Relaxed structures: Pm-3m KMgF3(110) on Pmc21 ScAlN2(010) [wurtzite (10-10)]

3 cells of KMgF3(110) on 4 of ScAlN2(010), with [1-11] along [100]; the film is strained by +2.0% and −2.9% in the plane and +0.5% along its normal. The learned potential PET-MAD placed the film on the substrate, for up to three pairs of terminations. DFT then relaxed up to 6 Å on each side of the interface, with the rest of the substrate held and the rest of the film rigid, and the same atoms of each slab alone.

The interface (32 Al, 63 F, 21 K, 21 Mg, 64 N and 32 Sc atoms), relaxed in r2SCAN+rVV10:
233
Lattice="6.6435 0 0 0 9.8678 0 0 0 56" pbc="T T F"
Sc 3.316 4.903 6.826
Sc 6.638 4.903 6.826
Sc 3.316 9.837 6.826
Sc 6.638 9.837 6.826
N 3.315 2.862 6.851
N 6.637 2.862 6.851
N 3.315 7.796 6.851
N 6.637 7.796 6.851
Al 1.654 2.433 7.688
Al 4.976 2.433 7.688
Al 1.654 7.367 7.688
Al 4.976 7.367 7.688
N 1.654 0.511 7.833
N 4.976 0.511 7.833
N 1.654 5.445 7.833
N 4.976 5.445 7.833
N 1.655 2.97 9.502
N 4.977 2.97 9.502
N 1.655 7.904 9.502
N 4.977 7.904 9.502
Al 1.656 4.844 9.622
Al 4.978 4.844 9.622
Al 1.656 9.778 9.622
Al 4.978 9.778 9.622
N 3.317 0.309 10.527
N 6.639 0.309 10.527
N 3.317 5.243 10.527
N 6.639 5.243 10.527
Sc 3.318 2.473 10.574
Sc 6.64 2.473 10.574
Sc 3.318 7.407 10.574
Sc 6.64 7.407 10.574
Sc 0 0.003 12.644
Sc 3.322 0.003 12.644
Sc 0 4.937 12.644
Sc 3.322 4.937 12.644
N 0 2.775 12.691
N 3.322 2.775 12.691
N 0 7.709 12.691
N 3.322 7.709 12.691
Al 1.661 2.375 13.619
Al 4.983 2.375 13.619
Al 1.661 7.309 13.619
Al 4.983 7.309 13.619
N 1.661 0.497 13.737
N 4.983 0.497 13.737
N 1.661 5.431 13.737
N 4.983 5.431 13.737
N 1.661 2.964 15.39
N 4.983 2.964 15.39
N 1.661 7.898 15.39
N 4.983 7.898 15.39
Al 1.661 4.842 15.509
Al 4.983 4.842 15.509
Al 1.661 9.776 15.509
Al 4.983 9.776 15.509
N 0 0.308 16.436
N 3.322 0.308 16.436
N 0 5.242 16.436
N 3.322 5.242 16.436
Sc 0 2.47 16.484
Sc 3.322 2.47 16.484
Sc 0 7.404 16.484
Sc 3.322 7.404 16.484
Sc 0 0.003 18.559
Sc 3.322 0.003 18.559
N 0 2.775 18.607
N 3.322 2.775 18.607
Sc 0 4.937 18.559
Sc 3.322 4.937 18.559
N 0 7.709 18.607
N 3.322 7.709 18.607
Al 1.661 2.375 19.534
Al 4.983 2.375 19.534
Al 1.661 7.309 19.534
Al 4.983 7.309 19.534
N 1.661 0.497 19.653
N 4.983 0.497 19.653
N 1.661 5.431 19.653
N 4.983 5.431 19.653
N 1.661 2.964 21.305
N 4.983 2.964 21.305
N 1.661 7.898 21.305
N 4.983 7.898 21.305
Al 1.661 4.842 21.424
Al 4.983 4.842 21.424
Al 1.661 9.776 21.424
Al 4.983 9.776 21.424
N 0 0.308 22.352
N 3.322 0.308 22.352
Sc 0 2.47 22.399
Sc 3.322 2.47 22.399
N 0 5.242 22.352
N 3.322 5.242 22.352
Sc 0 7.404 22.399
Sc 3.322 7.404 22.399
Sc 0.005 0.009 24.47
Sc 3.316 0.018 24.502
N 0.009 2.766 24.491
N 3.321 2.762 24.518
Sc 0.009 4.926 24.456
Sc 3.331 4.939 24.481
N 0.004 7.729 24.496
N 3.326 7.726 24.535
Al 1.648 2.368 25.433
Al 5.002 2.352 25.397
Al 1.642 7.319 25.41
Al 5.01 7.328 25.426
N 1.655 5.439 25.544
N 5.011 5.454 25.534
N 1.635 0.495 25.602
N 5.004 0.474 25.584
N 5.039 2.968 27.131
N 1.624 2.95 27.204
N 1.595 7.937 27.184
N 5.048 7.907 27.232
Al 1.68 4.85 27.343
Al 5.002 4.869 27.321
Al 1.642 9.837 27.422
Al 4.98 9.807 27.409
N 3.347 5.288 28.122
Sc 3.291 7.328 28.106
N 3.328 0.352 28.217
Sc 3.342 2.447 28.216
Sc 6.591 2.593 28.298
N 0.038 5.262 28.315
Sc 0.031 7.368 28.282
N 6.582 0.36 28.539
F 4.912 3.23 29.808
F 2.245 2.408 30.009
F 2.782 7.388 30.09
F 0.14 7.743 30.467
K 4.795 5.871 30.743
Mg 5.909 9.731 30.655
K 2.542 9.76 30.877
Mg 1.526 6.293 31.069
Mg 3.624 2.968 31.238
F 4.69 1.258 31.275
F 2.56 4.681 31.29
K 0.319 3.07 31.383
F 4.798 8.629 32.178
F 0.399 0.502 32.254
F 0.238 5.498 32.349
F 2.546 2.244 32.645
F 4.76 3.817 32.552
F 2.333 7.156 32.592
K 0.268 7.986 33.837
Mg 3.657 7.96 33.761
F 2.565 9.604 33.837
Mg 1.423 1.328 33.883
K 4.749 1.322 33.891
F 0.3 3.005 33.935
K 2.538 4.702 33.944
Mg 5.843 4.698 33.897
F 4.733 6.311 33.857
F 0.304 0.513 35.242
F 4.763 8.793 35.212
F 2.507 2.16 35.329
F 4.748 3.864 35.306
F 0.327 5.513 35.256
F 2.561 7.157 35.296
F 4.745 1.375 36.684
K 0.316 3.019 36.684
Mg 3.638 3.019 36.684
F 2.53 4.664 36.684
Mg 1.423 6.309 36.684
K 4.745 6.309 36.684
F 0.316 7.953 36.684
K 2.53 9.598 36.684
Mg 5.852 9.598 36.684
F 0.316 0.552 38.088
F 2.53 2.197 38.088
F 4.745 3.842 38.088
F 0.316 5.486 38.088
F 2.53 7.131 38.088
F 4.745 8.776 38.088
Mg 1.423 1.375 39.491
K 4.745 1.375 39.491
F 0.316 3.019 39.491
K 2.53 4.664 39.491
Mg 5.852 4.664 39.491
F 4.745 6.309 39.491
K 0.316 7.953 39.491
Mg 3.638 7.953 39.491
F 2.53 9.598 39.491
F 0.316 0.552 40.895
F 2.53 2.197 40.895
F 4.745 3.842 40.895
F 0.316 5.486 40.895
F 2.53 7.131 40.895
F 4.745 8.776 40.895
F 4.745 1.375 42.299
K 0.316 3.019 42.299
Mg 3.638 3.019 42.299
F 2.53 4.664 42.299
Mg 1.423 6.309 42.299
K 4.745 6.309 42.299
F 0.316 7.953 42.299
K 2.53 9.598 42.299
Mg 5.852 9.598 42.299
F 0.316 0.552 43.702
F 2.53 2.197 43.702
F 4.745 3.842 43.702
F 0.316 5.486 43.702
F 2.53 7.131 43.702
F 4.745 8.776 43.702
Mg 1.42 1.367 45.123
K 4.718 1.364 45.089
F 0.325 3.021 45.113
K 2.503 4.653 45.089
Mg 5.849 4.657 45.123
F 4.754 6.31 45.113
K 0.289 7.942 45.089
Mg 3.635 7.946 45.123
F 2.54 9.599 45.113
F 0.235 0.49 46.397
F 4.664 3.78 46.397
F 2.449 7.069 46.397
F 2.434 2.122 46.658
F 0.22 5.411 46.658
F 4.649 8.7 46.658
Mg 3.685 3.037 47.855
Mg 1.471 6.327 47.855
Mg 5.9 9.616 47.855
F 4.57 1.239 47.967
F 2.356 4.528 47.967
F 0.141 7.818 47.967
K 0.243 2.877 48.127
K 4.672 6.166 48.127
K 2.458 9.455 48.127
F 0.352 0.527 49.148
F 4.781 3.816 49.148
F 2.567 7.106 49.148

The strained slab of Pm-3m KMgF3(110) alone (63 F, 21 K and 21 Mg atoms), relaxed in r2SCAN+rVV10:
105
Lattice="6.6435 0 0 0 9.8678 0 0 0 33.6" pbc="T T F"
F 0.375 0.56 7.16
F 4.803 3.854 7.163
F 2.588 7.139 7.161
K 0.254 2.907 8.148
K 4.681 6.199 8.16
K 2.469 9.485 8.153
F 4.587 1.267 8.325
F 2.37 4.554 8.328
F 0.157 7.844 8.328
Mg 3.696 3.061 8.431
Mg 1.48 6.349 8.43
Mg 5.911 9.639 8.43
F 2.435 2.132 9.608
F 0.22 5.424 9.611
F 4.649 8.714 9.61
F 0.232 0.495 9.911
F 4.66 3.784 9.912
F 2.447 7.074 9.91
Mg 1.433 1.389 11.159
K 4.738 1.386 11.201
F 0.336 3.04 11.169
K 2.521 4.675 11.201
Mg 5.861 4.678 11.16
F 4.764 6.33 11.168
K 0.308 7.964 11.202
Mg 3.647 7.968 11.159
F 2.55 9.619 11.17
F 2.568 2.24 12.54
F 0.353 5.529 12.54
F 4.782 8.818 12.54
F 0.357 0.596 12.623
F 4.787 3.886 12.623
F 2.572 7.174 12.622
F 4.761 1.397 13.992
K 0.332 3.042 13.992
Mg 3.654 3.042 13.992
F 2.547 4.686 13.992
Mg 1.439 6.331 13.992
K 4.761 6.331 13.992
F 0.332 7.976 13.992
K 2.547 9.62 13.992
Mg 5.868 9.62 13.992
F 0.332 0.575 15.395
F 2.547 2.22 15.395
F 4.761 3.864 15.395
F 0.332 5.509 15.395
F 2.547 7.154 15.395
F 4.761 8.798 15.395
Mg 1.439 1.397 16.799
K 4.761 1.397 16.799
F 0.332 3.042 16.799
K 2.547 4.686 16.799
Mg 5.868 4.686 16.799
F 4.761 6.331 16.799
K 0.332 7.976 16.799
Mg 3.654 7.976 16.799
F 2.547 9.62 16.799
F 0.332 0.575 18.202
F 2.547 2.22 18.202
F 4.761 3.864 18.202
F 0.332 5.509 18.202
F 2.547 7.154 18.202
F 4.761 8.798 18.202
F 4.761 1.397 19.606
K 0.332 3.042 19.606
Mg 3.654 3.042 19.606
F 2.547 4.686 19.606
Mg 1.439 6.331 19.606
K 4.761 6.331 19.606
F 0.332 7.976 19.606
K 2.547 9.62 19.606
Mg 5.868 9.62 19.606
F 0.332 0.575 21.01
F 2.547 2.22 21.01
F 4.761 3.864 21.01
F 0.332 5.509 21.01
F 2.547 7.154 21.01
F 4.761 8.798 21.01
Mg 1.437 1.39 22.43
K 4.734 1.386 22.396
F 0.342 3.043 22.421
K 2.52 4.676 22.396
Mg 5.866 4.679 22.43
F 4.771 6.332 22.421
K 0.305 7.965 22.396
Mg 3.651 7.968 22.43
F 2.556 9.621 22.421
F 0.251 0.513 23.704
F 4.68 3.802 23.704
F 2.466 7.091 23.704
F 2.45 2.144 23.966
F 0.236 5.434 23.966
F 4.665 8.723 23.966
Mg 3.702 3.06 25.163
Mg 1.487 6.349 25.163
Mg 5.916 9.638 25.163
F 4.587 1.262 25.274
F 2.372 4.551 25.274
F 0.158 7.84 25.274
K 0.26 2.899 25.435
K 4.689 6.188 25.435
K 2.474 9.478 25.435
F 0.368 0.55 26.455
F 4.797 3.839 26.455
F 2.583 7.128 26.455
